Relaxed structures from a DFT study of the reaction (O)2Hf(NMe2)2* + H2O → (O)2Hf(NMe2)(OH)* + HNMe2 (co-reactant's ligand exchange; following O-H* + Hf(NMe2)4 → O-Hf(NMe2)3* + HNMe2 and then O-H* + O-Hf(NMe2)3* → (O)2Hf(NMe2)2* + HNMe2; the grafted Hf is bonded to four O of the surface) on hydroxylated monoclinic HfO2(-111), with 2.3 terminal OH and 2.3 bridging OH per nm²

They can include metastable forms and reference structures, such as a clean host or a free molecule. Learned potentials proposed many of the starting structures, and made any amorphous part.

A slab (C4H24Hf37N2O79), relaxed in r2SCAN+rVV10 with the first 45 atoms held:
146
Lattice="11.8704 0 0 -4.9449 11.0328 0 0 0 27.5" pbc="T T F"
H 5.751 0.775 6.004
H 0.148 4.439 6
H 6.411 8.122 6.001
O 6.536 0.742 6.556
O 0.933 4.409 6.553
O 7.196 8.091 6.554
H 7.313 2.317 6.789
H 1.708 5.995 6.787
H -3.897 9.674 6.787
O 7.827 3.063 7.194
O 2.221 6.74 7.193
O -3.384 10.418 7.194
O 10.59 0.437 7.717
O 4.985 4.115 7.717
O -0.62 7.793 7.717
O 4.18 0.523 7.891
O -1.425 4.201 7.891
O 4.84 7.878 7.891
O 1.743 1.992 8.309
Hf 9.5 2.307 8.263
O 8.008 5.67 8.308
Hf 3.895 5.984 8.263
O 2.403 9.348 8.307
Hf -1.71 9.662 8.263
Hf 6.26 0.164 8.485
O 8.253 0.694 8.528
Hf 3.756 2.563 8.468
Hf 0.655 3.841 8.484
O 2.648 4.372 8.528
Hf -1.849 6.241 8.467
Hf 6.92 7.519 8.484
O -2.957 8.05 8.527
Hf 4.416 9.918 8.467
Hf 0.508 0.409 8.787
Hf 6.774 4.087 8.787
Hf 1.168 7.764 8.787
O 5.817 2.116 9.188
O 0.213 5.793 9.187
O 6.478 9.47 9.187
O -0.556 2.245 9.378
O 5.71 5.923 9.378
O 0.104 9.6 9.378
O 8.502 3.201 9.728
O 2.897 6.879 9.728
O -2.708 10.556 9.728
O 3.716 2.802 10.434
O -1.899 6.466 10.427
O 4.378 10.146 10.441
O 6.631 0.174 10.807
O 1.012 3.832 10.799
O 7.294 7.536 10.798
O 6.46 3.97 10.946
O 0.856 7.662 10.948
O 0.208 0.298 10.958
Hf 5.501 1.988 11.293
Hf -0.122 5.668 11.323
Hf 6.153 9.329 11.273
O 4.214 0.425 11.507
O -1.395 4.078 11.535
Hf 5.999 5.978 11.53
O 4.871 7.767 11.523
Hf -0.282 2.297 11.588
Hf 0.387 9.653 11.584
O 9.624 1.653 11.712
Hf 8.521 3.492 11.734
O 4.044 5.353 11.741
O -1.585 9.055 11.744
Hf -2.673 10.9 11.736
Hf 2.901 7.182 11.755
Hf 8.359 0.097 12.014
Hf 2.748 3.801 11.985
Hf -2.786 7.437 11.999
O 1.753 1.83 12.341
O 8.021 5.478 12.304
O 2.421 9.161 12.322
O 1.634 5.636 12.502
O -3.967 9.327 12.549
O 7.233 1.951 12.565
O 4.505 2.883 12.882
O -1.1 6.581 12.874
O 5.203 10.217 12.9
O -0.288 2.612 13.622
O 6.048 6.419 13.551
O 0.402 10.073 13.587
O 8.883 3.553 13.824
O 3.248 7.23 13.906
O -2.352 10.99 13.887
O 2.413 3.713 14.091
O -3.187 7.347 14.108
O 3.068 11.013 14.109
Hf 7.772 5.373 14.421
Hf 1.452 1.742 14.482
Hf 2.088 9.094 14.473
Hf -3.568 9.36 14.575
Hf 7.678 2.012 14.745
O 6.489 3.833 14.702
O 0.872 7.471 14.722
Hf 4.504 3.27 14.817
Hf 1.96 5.655 14.766
Hf 5.184 10.514 14.845
O 0.287 0.092 14.949
O -0.016 5.04 14.941
Hf -1.142 6.878 15.01
Hf 5.015 7.132 15.06
O 9.729 1.416 15.214
O 5.735 1.504 15.206
Hf -1.383 3.458 15.194
O 6.424 8.747 15.189
Hf -0.6 10.951 15.213
O 4.076 5.268 15.375
O -1.697 9.017 15.394
O 3.248 1.767 15.541
O 9.452 5.33 15.554
O 3.927 8.973 15.61
O 6.654 6.186 16.127
O 1.066 9.88 16.071
O 0.379 2.626 16.172
O 8.533 3.015 16.442
H 0.902 3.263 16.676
H 7.19 6.776 16.666
H 8.093 3.775 16.838
O 1.841 5.672 16.823
O -0.687 7.105 17.004
H 0.906 5.807 17.059
H 2.874 8.492 17.142
H 2.226 7.049 17.447
H -2.961 9.818 17.387
N -1.034 10.682 17.422
Hf 0.114 8.755 17.532
H 1.991 0.548 17.64
O 2.222 8.04 17.715
H 5.665 0.722 17.924
C -2.425 10.644 17.867
H 4.173 1.672 18.018
C 4.609 0.681 18.203
H -2.483 10.477 18.951
H 4.536 0.473 19.277
H -1.51 7.314 19.641
N 0.054 8.711 19.567
H 1.681 10.012 19.844
C -0.841 7.853 20.316
C 1 9.383 20.426
H -0.287 7.106 20.905
H -1.46 8.428 21.021
H 1.619 8.664 20.983
H 0.504 10.03 21.165

A slab (C4H24Hf37N2O79), relaxed in r2SCAN+rVV10 with the first 45 atoms held:
146
Lattice="11.8704 0 0 -4.9449 11.0328 0 0 0 27.5" pbc="T T F"
H 5.751 0.775 6.004
H 0.148 4.439 6
H 6.411 8.122 6.001
O 6.536 0.742 6.556
O 0.933 4.409 6.553
O 7.196 8.091 6.554
H 7.313 2.317 6.789
H 1.708 5.995 6.787
H -3.897 9.674 6.787
O 7.827 3.063 7.194
O 2.221 6.74 7.193
O -3.384 10.418 7.194
O 10.59 0.437 7.717
O 4.985 4.115 7.717
O -0.62 7.793 7.717
O 4.18 0.523 7.891
O -1.425 4.201 7.891
O 4.84 7.878 7.891
O 1.743 1.992 8.309
Hf 9.5 2.307 8.263
O 8.008 5.67 8.308
Hf 3.895 5.984 8.263
O 2.403 9.348 8.307
Hf -1.71 9.662 8.263
Hf 6.26 0.164 8.485
O 8.253 0.694 8.528
Hf 3.756 2.563 8.468
Hf 0.655 3.841 8.484
O 2.648 4.372 8.528
Hf -1.849 6.241 8.467
Hf 6.92 7.519 8.484
O -2.957 8.05 8.527
Hf 4.416 9.918 8.467
Hf 0.508 0.409 8.787
Hf 6.774 4.087 8.787
Hf 1.168 7.764 8.787
O 5.817 2.116 9.188
O 0.213 5.793 9.187
O 6.478 9.47 9.187
O -0.556 2.245 9.378
O 5.71 5.923 9.378
O 0.104 9.6 9.378
O 8.502 3.201 9.728
O 2.897 6.879 9.728
O -2.708 10.556 9.728
O 3.715 2.8 10.433
O -1.899 6.469 10.428
O 4.377 10.143 10.442
O 6.633 0.168 10.807
O 1.011 3.836 10.799
O 7.294 7.535 10.8
O 6.461 3.969 10.946
O 0.858 7.663 10.949
O 0.207 0.298 10.958
Hf 5.504 1.985 11.289
Hf -0.127 5.671 11.324
Hf 6.154 9.328 11.272
O 4.217 0.424 11.507
O -1.397 4.078 11.532
Hf 6.001 5.978 11.527
O 4.871 7.767 11.527
Hf -0.283 2.299 11.588
Hf 0.388 9.651 11.587
O 9.624 1.65 11.715
Hf 8.521 3.489 11.735
O 4.043 5.354 11.74
O -1.585 9.058 11.744
Hf -2.673 10.904 11.734
Hf 2.902 7.184 11.757
Hf 8.359 0.091 12.018
Hf 2.747 3.802 11.98
Hf -2.78 7.436 12.007
O 1.749 1.837 12.337
O 8.024 5.476 12.304
O 2.42 9.156 12.335
O 1.63 5.639 12.507
O -3.965 9.327 12.544
O 7.234 1.945 12.565
O 4.505 2.88 12.87
O -1.096 6.585 12.881
O 5.203 10.214 12.902
O 6.05 6.419 13.547
O -0.286 2.624 13.623
O 0.401 10.065 13.592
O 8.887 3.549 13.823
O 3.235 7.215 13.915
O -2.362 11.007 13.878
O 2.416 3.719 14.088
O -3.192 7.345 14.117
O 3.067 11.007 14.117
Hf 7.773 5.372 14.418
Hf 1.449 1.749 14.482
Hf 2.079 9.094 14.497
Hf -3.574 9.368 14.567
Hf 7.682 2.008 14.744
O 6.499 3.826 14.695
Hf 4.519 3.257 14.8
Hf 1.935 5.652 14.759
O 0.87 7.462 14.796
Hf 5.178 10.51 14.848
O 0.281 0.097 14.95
O -0.011 5.048 14.971
Hf -1.155 6.879 15.047
Hf 5.018 7.132 15.054
O 9.731 1.415 15.214
O 5.737 1.499 15.199
Hf -1.386 3.454 15.202
O 6.418 8.747 15.184
Hf -0.61 10.947 15.212
O 4.12 5.243 15.377
O -1.705 9.042 15.353
O 3.248 1.773 15.537
O 9.449 5.317 15.554
O 3.921 8.965 15.615
O 6.654 6.19 16.128
O 1.044 9.876 16.088
O 0.376 2.631 16.176
O 8.534 3.008 16.445
H 0.863 3.301 16.675
H 7.199 6.787 16.651
H 8.098 3.772 16.838
O 2.009 5.62 16.848
O -0.846 7.179 17.03
H 2.882 5.283 17.08
H 2.778 8.414 17.195
H 2.066 6.976 17.443
H -2.988 9.814 17.37
N -1.069 10.697 17.417
H 1.944 0.547 17.608
Hf 0.054 8.76 17.562
O 2.105 7.973 17.745
C -2.465 10.65 17.847
H 5.617 0.752 17.925
H 4.116 1.691 18
C 4.559 0.705 18.196
H -2.532 10.49 18.932
H 4.478 0.504 19.27
N -0.036 8.744 19.596
H -1.599 7.35 19.704
H 1.599 10.044 19.84
C -0.926 7.899 20.365
C 0.922 9.423 20.436
H -0.367 7.16 20.96
H 1.545 8.709 20.995
H -1.537 8.485 21.069
H 0.437 10.082 21.174

A slab (C4H24Hf37N2O79), relaxed in r2SCAN+rVV10 with the first 45 atoms held:
146
Lattice="11.8704 0 0 -4.9449 11.0328 0 0 0 27.5" pbc="T T F"
H 5.751 0.775 6.004
H 0.148 4.439 6
H 6.411 8.122 6.001
O 6.536 0.742 6.556
O 0.933 4.409 6.553
O 7.196 8.091 6.554
H 7.313 2.317 6.789
H 1.708 5.995 6.787
H -3.897 9.674 6.787
O 7.827 3.063 7.194
O 2.221 6.74 7.193
O -3.384 10.418 7.194
O 10.59 0.437 7.717
O 4.985 4.115 7.717
O -0.62 7.793 7.717
O 4.18 0.523 7.891
O -1.425 4.201 7.891
O 4.84 7.878 7.891
O 1.743 1.992 8.309
Hf 9.5 2.307 8.263
O 8.008 5.67 8.308
Hf 3.895 5.984 8.263
O 2.403 9.348 8.307
Hf -1.71 9.662 8.263
Hf 6.26 0.164 8.485
O 8.253 0.694 8.528
Hf 3.756 2.563 8.468
Hf 0.655 3.841 8.484
O 2.648 4.372 8.528
Hf -1.849 6.241 8.467
Hf 6.92 7.519 8.484
O -2.957 8.05 8.527
Hf 4.416 9.918 8.467
Hf 0.508 0.409 8.787
Hf 6.774 4.087 8.787
Hf 1.168 7.764 8.787
O 5.817 2.116 9.188
O 0.213 5.793 9.187
O 6.478 9.47 9.187
O -0.556 2.245 9.378
O 5.71 5.923 9.378
O 0.104 9.6 9.378
O 8.502 3.201 9.728
O 2.897 6.879 9.728
O -2.708 10.556 9.728
O 3.714 2.792 10.432
O -1.903 6.466 10.428
O 4.374 10.138 10.442
O 6.633 0.163 10.81
O 1.009 3.835 10.797
O 7.293 7.537 10.801
O 6.46 3.971 10.946
O 0.861 7.665 10.949
O 0.207 0.295 10.957
Hf 5.505 1.983 11.29
Hf -0.13 5.67 11.322
Hf 6.156 9.329 11.271
O 4.221 0.422 11.523
O -1.398 4.079 11.54
Hf 5.998 5.98 11.53
O 4.869 7.769 11.534
Hf -0.287 2.295 11.586
Hf 0.392 9.648 11.597
O 9.619 1.651 11.708
Hf 8.518 3.489 11.735
O 4.039 5.355 11.738
O -1.585 9.058 11.738
Hf -2.672 10.901 11.735
Hf 2.9 7.186 11.759
Hf 8.357 0.088 12.022
Hf 2.747 3.799 11.971
Hf -2.779 7.44 12.008
O 1.751 1.832 12.336
O 8.02 5.48 12.309
O 2.424 9.151 12.352
O 1.622 5.639 12.509
O 7.229 1.945 12.562
O -3.961 9.326 12.555
O 4.51 2.888 12.868
O -1.085 6.608 12.872
O 5.213 10.23 12.89
O -0.294 2.601 13.617
O 6.035 6.418 13.552
O 0.404 10.037 13.605
O 8.872 3.539 13.82
O 3.206 7.196 13.919
O -2.349 10.999 13.883
O 2.418 3.714 14.069
O -3.179 7.343 14.126
O 3.058 11.011 14.117
Hf 7.757 5.369 14.419
Hf 1.446 1.752 14.482
Hf 2.094 9.082 14.533
Hf -3.553 9.364 14.582
Hf 7.681 2.002 14.743
O 6.489 3.829 14.708
Hf 1.925 5.633 14.743
Hf 4.511 3.27 14.798
Hf 5.2 10.511 14.833
O -0.043 5.04 14.901
O 0.877 7.45 14.93
O 0.302 0.096 14.963
Hf -1.172 6.839 15.044
Hf 5.007 7.145 15.062
O 9.734 1.411 15.212
O 5.733 1.502 15.193
Hf -1.393 3.438 15.197
O 6.446 8.746 15.187
Hf -0.606 10.965 15.199
O 4.085 5.262 15.403
O -1.671 9.04 15.393
O 3.25 1.787 15.526
O 3.964 8.977 15.531
O 9.429 5.29 15.55
O 6.642 6.196 16.131
O 1.039 9.869 16.112
O 0.391 2.67 16.162
O 8.526 2.989 16.449
H 0.88 3.394 16.592
H 7.191 6.796 16.645
H 8.091 3.758 16.834
O 1.865 5.265 16.815
O -0.978 7.122 17.041
H 2.773 5.04 17.055
H -3.051 9.887 17.316
H 1.792 6.63 17.414
N -1.11 10.725 17.392
Hf -0.054 8.735 17.454
H 1.92 0.617 17.561
O 1.873 7.608 17.759
C -2.511 10.709 17.801
H 5.582 0.756 17.92
H 4.09 1.713 17.979
C 4.521 0.722 18.178
H 1.95 7.538 18.717
H -2.598 10.546 18.884
H 4.426 0.522 19.251
N -0.028 8.786 19.509
H -1.554 7.358 19.691
H 1.575 10.136 19.695
C -0.885 7.945 20.322
C 0.919 9.519 20.317
H -0.302 7.241 20.938
H 1.562 8.843 20.908
H -1.499 8.54 21.016
H 0.429 10.188 21.04

A slab (C4H24Hf37N2O79), relaxed in r2SCAN+rVV10 with the first 45 atoms held:
146
Lattice="11.8704 0 0 -4.9449 11.0328 0 0 0 27.5" pbc="T T F"
H 5.751 0.775 6.004
H 0.148 4.439 6
H 6.411 8.122 6.001
O 6.536 0.742 6.556
O 0.933 4.409 6.553
O 7.196 8.091 6.554
H 7.313 2.317 6.789
H 1.708 5.995 6.787
H -3.897 9.674 6.787
O 7.827 3.063 7.194
O 2.221 6.74 7.193
O -3.384 10.418 7.194
O 10.59 0.437 7.717
O 4.985 4.115 7.717
O -0.62 7.793 7.717
O 4.18 0.523 7.891
O -1.425 4.201 7.891
O 4.84 7.878 7.891
O 1.743 1.992 8.309
Hf 9.5 2.307 8.263
O 8.008 5.67 8.308
Hf 3.895 5.984 8.263
O 2.403 9.348 8.307
Hf -1.71 9.662 8.263
Hf 6.26 0.164 8.485
O 8.253 0.694 8.528
Hf 3.756 2.563 8.468
Hf 0.655 3.841 8.484
O 2.648 4.372 8.528
Hf -1.849 6.241 8.467
Hf 6.92 7.519 8.484
O -2.957 8.05 8.527
Hf 4.416 9.918 8.467
Hf 0.508 0.409 8.787
Hf 6.774 4.087 8.787
Hf 1.168 7.764 8.787
O 5.817 2.116 9.188
O 0.213 5.793 9.187
O 6.478 9.47 9.187
O -0.556 2.245 9.378
O 5.71 5.923 9.378
O 0.104 9.6 9.378
O 8.502 3.201 9.728
O 2.897 6.879 9.728
O -2.708 10.556 9.728
O 3.706 2.791 10.43
O -1.903 6.458 10.436
O 4.379 10.127 10.434
O 6.628 0.161 10.796
O 1.009 3.839 10.803
O 7.292 7.535 10.813
O 6.457 3.978 10.949
O 0.861 7.654 10.948
O 0.208 0.29 10.955
Hf 5.501 1.984 11.28
Hf -0.125 5.67 11.329
Hf 6.161 9.324 11.27
O 4.22 0.418 11.522
Hf -0.286 2.293 11.586
O -1.394 4.084 11.557
Hf 5.991 5.985 11.569
O 4.867 7.768 11.556
Hf 0.386 9.642 11.574
O 9.619 1.659 11.686
Hf 8.513 3.498 11.733
O 4.029 5.349 11.736
O -1.592 9.052 11.714
Hf -2.672 10.896 11.736
Hf 2.903 7.168 11.759
Hf 8.363 0.102 11.987
Hf 2.739 3.792 11.981
Hf -2.776 7.435 12.014
O 1.747 1.821 12.338
O 8.014 5.484 12.32
O 2.437 9.147 12.317
O 7.226 1.951 12.537
O 1.62 5.638 12.543
O -3.957 9.319 12.57
O 4.492 2.874 12.853
O -1.057 6.635 12.887
O 5.231 10.255 12.865
O -0.303 2.571 13.618
O 5.998 6.39 13.597
O 0.392 9.994 13.58
O 8.865 3.524 13.813
O -2.343 10.987 13.887
O 3.154 7.209 13.965
O 2.385 3.677 14.076
O -3.182 7.324 14.135
O 3.061 11.023 14.059
Hf 7.709 5.363 14.424
Hf 1.449 1.74 14.494
Hf 2.143 9.109 14.46
Hf -3.54 9.341 14.589
Hf 7.678 1.993 14.726
O 6.484 3.796 14.701
Hf 4.504 3.236 14.781
Hf 1.946 5.598 14.803
Hf 5.234 10.525 14.806
O -0.044 5.045 14.888
O 0.326 0.077 14.994
O 5.728 1.481 15.15
Hf -1.21 6.778 15.057
O 9.731 1.404 15.206
Hf -1.403 3.415 15.194
Hf 4.965 7.16 15.179
O 6.447 8.734 15.188
Hf -0.585 10.947 15.187
O 4.084 5.187 15.288
O 0.922 7.5 15.256
O -1.611 9 15.341
O 9.404 5.257 15.549
O 3.972 9.057 15.49
O 3.251 1.746 15.571
O 1.153 9.98 16.009
O 6.639 6.165 16.139
O 0.374 2.665 16.155
O 8.513 2.961 16.446
H 0.857 3.419 16.556
H 8.077 3.73 16.831
O 1.913 5.004 16.805
H 7.168 6.678 16.756
H 2.644 4.44 17.075
O -1.017 7.069 17.053
Hf 0.165 8.579 17.12
H 3.237 6.225 17.216
O 3.823 7.016 17.168
H -2.874 9.615 17.395
N -0.953 10.494 17.446
H 3.239 7.745 17.455
H 2.065 0.352 17.64
H 5.714 0.593 17.909
C -2.354 10.449 17.875
H 4.183 1.451 18.156
C 4.685 0.479 18.25
H 2.521 10.154 18.423
N 1.529 8.309 18.632
H -2.433 10.29 18.958
H 0.828 6.385 19.112
C 2.43 9.335 19.139
H 4.696 0.213 19.316
H 3.438 8.929 19.32
C 1.49 7.151 19.518
H 2.489 6.708 19.637
H 2.082 9.748 20.096
H 1.138 7.429 20.521

A slab (C4H22Hf37N2O78), relaxed in r2SCAN+rVV10 with the first 45 atoms held:
143
Lattice="11.8704 0 0 -4.9449 11.0328 0 0 0 27.5" pbc="T T F"
H 5.751 0.775 6.004
H 0.148 4.439 6
H 6.411 8.122 6.001
O 6.536 0.742 6.556
O 0.933 4.409 6.553
O 7.196 8.091 6.554
H 7.313 2.317 6.789
H 1.708 5.995 6.787
H -3.897 9.674 6.787
O 7.827 3.063 7.194
O 2.221 6.74 7.193
O -3.384 10.418 7.194
O 10.59 0.437 7.717
O 4.985 4.115 7.717
O -0.62 7.793 7.717
O 4.18 0.523 7.891
O -1.425 4.201 7.891
O 4.84 7.878 7.891
O 1.743 1.992 8.309
Hf 9.5 2.307 8.263
O 8.008 5.67 8.308
Hf 3.895 5.984 8.263
O 2.403 9.348 8.307
Hf -1.71 9.662 8.263
Hf 6.26 0.164 8.485
O 8.253 0.694 8.528
Hf 3.756 2.563 8.468
Hf 0.655 3.841 8.484
O 2.648 4.372 8.528
Hf -1.849 6.241 8.467
Hf 6.92 7.519 8.484
O -2.957 8.05 8.527
Hf 4.416 9.918 8.467
Hf 0.508 0.409 8.787
Hf 6.774 4.087 8.787
Hf 1.168 7.764 8.787
O 5.817 2.116 9.188
O 0.213 5.793 9.187
O 6.478 9.47 9.187
O -0.556 2.245 9.378
O 5.71 5.923 9.378
O 0.104 9.6 9.378
O 8.502 3.201 9.728
O 2.897 6.879 9.728
O -2.708 10.556 9.728
O 3.711 2.803 10.437
O -1.906 6.456 10.43
O 4.38 10.136 10.438
O 6.628 0.167 10.804
O 1.011 3.829 10.802
O 7.293 7.536 10.801
O 6.458 3.972 10.946
O 0.86 7.661 10.946
O 0.211 0.294 10.959
Hf 5.494 1.99 11.294
Hf -0.12 5.666 11.325
Hf 6.157 9.325 11.273
O 4.217 0.424 11.521
Hf 5.996 5.979 11.529
O 4.868 7.767 11.542
Hf -0.282 2.293 11.589
O -1.394 4.08 11.558
Hf 0.388 9.647 11.578
O 9.62 1.653 11.695
Hf 8.518 3.488 11.733
O 4.039 5.352 11.739
O -1.591 9.057 11.717
Hf -2.673 10.899 11.736
Hf 2.896 7.168 11.759
Hf 8.361 0.096 12.002
Hf 2.741 3.804 11.998
Hf -2.777 7.438 12.004
O 1.756 1.829 12.349
O 8.017 5.477 12.311
O 2.433 9.15 12.323
O 1.62 5.637 12.514
O 7.226 1.946 12.554
O -3.958 9.32 12.563
O 4.498 2.888 12.886
O -1.065 6.636 12.869
O 5.222 10.234 12.885
O -0.298 2.568 13.62
O 6.025 6.412 13.552
O 0.398 10.019 13.581
O 8.864 3.523 13.817
O 3.163 7.206 13.936
O -2.338 10.983 13.888
O 2.406 3.708 14.106
O -3.183 7.325 14.125
O 3.069 11.01 14.09
Hf 7.734 5.355 14.416
Hf 1.453 1.74 14.494
Hf 2.137 9.095 14.472
Hf -3.536 9.346 14.585
Hf 7.676 1.994 14.738
O 6.475 3.82 14.709
Hf 4.49 3.271 14.825
O -0.062 5.035 14.844
Hf 5.222 10.505 14.83
Hf 1.94 5.626 14.856
O 0.321 0.079 14.982
Hf -1.2 6.782 15.027
Hf 5 7.134 15.067
O 9.737 1.397 15.211
O 5.726 1.505 15.174
Hf -1.394 3.417 15.19
O 0.886 7.518 15.154
O 6.458 8.735 15.177
Hf -0.581 10.965 15.187
O 4.076 5.266 15.375
O -1.622 8.994 15.368
O 9.405 5.26 15.547
O 3.976 8.978 15.527
O 3.253 1.75 15.559
O 1.142 9.967 16.02
O 6.631 6.188 16.126
O 0.395 2.672 16.156
O 8.516 2.964 16.446
H 0.925 3.376 16.58
H 7.176 6.769 16.665
H 8.082 3.729 16.839
O 1.791 5.259 16.819
O -0.934 6.991 17.031
Hf 0.107 8.611 17.136
H 0.955 5.547 17.212
H -2.937 9.721 17.354
N -0.985 10.533 17.439
H 2.061 0.449 17.637
H 5.716 0.563 17.944
C -2.389 10.526 17.855
H 4.214 1.485 18.149
C 4.674 0.494 18.258
H 2.548 9.985 18.323
N 1.314 8.33 18.733
H -2.481 10.344 18.934
H 3.381 8.607 19.056
C 2.444 9.183 19.056
H 4.649 0.225 19.321
H 0.362 6.584 19.407
H 2.124 6.581 19.602
C 1.223 7.208 19.651
H 2.339 9.635 20.053
H 1.112 7.552 20.689

A slab (C2H17Hf37NO79), relaxed in r2SCAN+rVV10 with the first 45 atoms held:
136
Lattice="11.8704 0 0 -4.9449 11.0328 0 0 0 27.5" pbc="T T F"
H 5.751 0.775 6.004
H 0.148 4.439 6
H 6.411 8.122 6.001
O 6.536 0.742 6.556
O 0.933 4.409 6.553
O 7.196 8.091 6.554
H 7.313 2.317 6.789
H 1.708 5.995 6.787
H -3.897 9.674 6.787
O 7.827 3.063 7.194
O 2.221 6.74 7.193
O -3.384 10.418 7.194
O 10.59 0.437 7.717
O 4.985 4.115 7.717
O -0.62 7.793 7.717
O 4.18 0.523 7.891
O -1.425 4.201 7.891
O 4.84 7.878 7.891
O 1.743 1.992 8.309
Hf 9.5 2.307 8.263
O 8.008 5.67 8.308
Hf 3.895 5.984 8.263
O 2.403 9.348 8.307
Hf -1.71 9.662 8.263
Hf 6.26 0.164 8.485
O 8.253 0.694 8.528
Hf 3.756 2.563 8.468
Hf 0.655 3.841 8.484
O 2.648 4.372 8.528
Hf -1.849 6.241 8.467
Hf 6.92 7.519 8.484
O -2.957 8.05 8.527
Hf 4.416 9.918 8.467
Hf 0.508 0.409 8.787
Hf 6.774 4.087 8.787
Hf 1.168 7.764 8.787
O 5.817 2.116 9.188
O 0.213 5.793 9.187
O 6.478 9.47 9.187
O -0.556 2.245 9.378
O 5.71 5.923 9.378
O 0.104 9.6 9.378
O 8.502 3.201 9.728
O 2.897 6.879 9.728
O -2.708 10.556 9.728
O 3.711 2.803 10.437
O -1.906 6.455 10.43
O 4.38 10.136 10.439
O 6.628 0.167 10.803
O 1.011 3.828 10.802
O 7.293 7.537 10.801
O 6.458 3.972 10.946
O 0.86 7.661 10.945
O 0.212 0.294 10.959
Hf 5.494 1.99 11.294
Hf -0.12 5.665 11.324
Hf 6.157 9.325 11.274
O 4.217 0.424 11.52
Hf 5.996 5.98 11.528
O 4.868 7.767 11.542
Hf -0.282 2.292 11.589
O -1.394 4.08 11.558
Hf 0.388 9.648 11.577
O 9.62 1.653 11.694
Hf 8.517 3.488 11.732
O 4.039 5.352 11.739
O -1.591 9.057 11.716
Hf -2.672 10.898 11.736
Hf 2.895 7.169 11.759
Hf 8.36 0.097 12.003
Hf 2.741 3.804 11.998
Hf -2.777 7.438 12.002
O 8.016 5.478 12.311
O 2.433 9.151 12.324
O 1.758 1.827 12.351
O 1.62 5.636 12.513
O 7.226 1.946 12.553
O -3.957 9.32 12.566
O 4.497 2.888 12.887
O -1.063 6.637 12.867
O 5.222 10.236 12.885
O -0.297 2.567 13.62
O 6.023 6.412 13.552
O 0.396 10.021 13.579
O 8.863 3.522 13.816
O 3.159 7.204 13.937
O -2.334 10.978 13.891
O 2.407 3.709 14.108
O -3.18 7.325 14.124
O 3.068 11.012 14.09
Hf 7.733 5.354 14.416
Hf 1.455 1.739 14.494
Hf 2.136 9.099 14.474
Hf -3.533 9.344 14.588
Hf 7.677 1.994 14.739
O 6.475 3.821 14.709
Hf 4.489 3.272 14.825
O -0.06 5.032 14.839
Hf 5.224 10.505 14.83
Hf 1.941 5.628 14.858
O 0.323 0.078 14.981
Hf -1.2 6.776 15.021
Hf 5 7.135 15.068
O 9.739 1.398 15.206
O 5.726 1.507 15.174
Hf -1.394 3.415 15.188
O 0.884 7.524 15.162
O 6.461 8.735 15.176
Hf -0.575 10.968 15.186
O 4.072 5.266 15.382
O -1.616 8.988 15.385
O 9.405 5.258 15.543
O 3.979 8.977 15.518
O 3.254 1.751 15.561
O 1.135 9.964 16.016
O 6.631 6.187 16.124
O 0.395 2.67 16.157
O 8.518 2.964 16.443
H 0.921 3.37 16.588
H 7.174 6.764 16.671
H 8.084 3.727 16.841
O 1.776 5.296 16.827
O -0.925 6.974 17.02
Hf 0.084 8.613 17.134
H 0.92 5.564 17.193
H -2.969 9.773 17.33
N -0.995 10.526 17.438
H 2.081 0.492 17.641
C -2.399 10.552 17.848
H 5.746 0.465 17.985
H 4.284 1.464 18.15
C 4.694 0.454 18.272
O 1.152 8.451 18.74
H -2.502 10.356 18.922
H 4.631 0.187 19.333
H 1.348 7.762 19.374
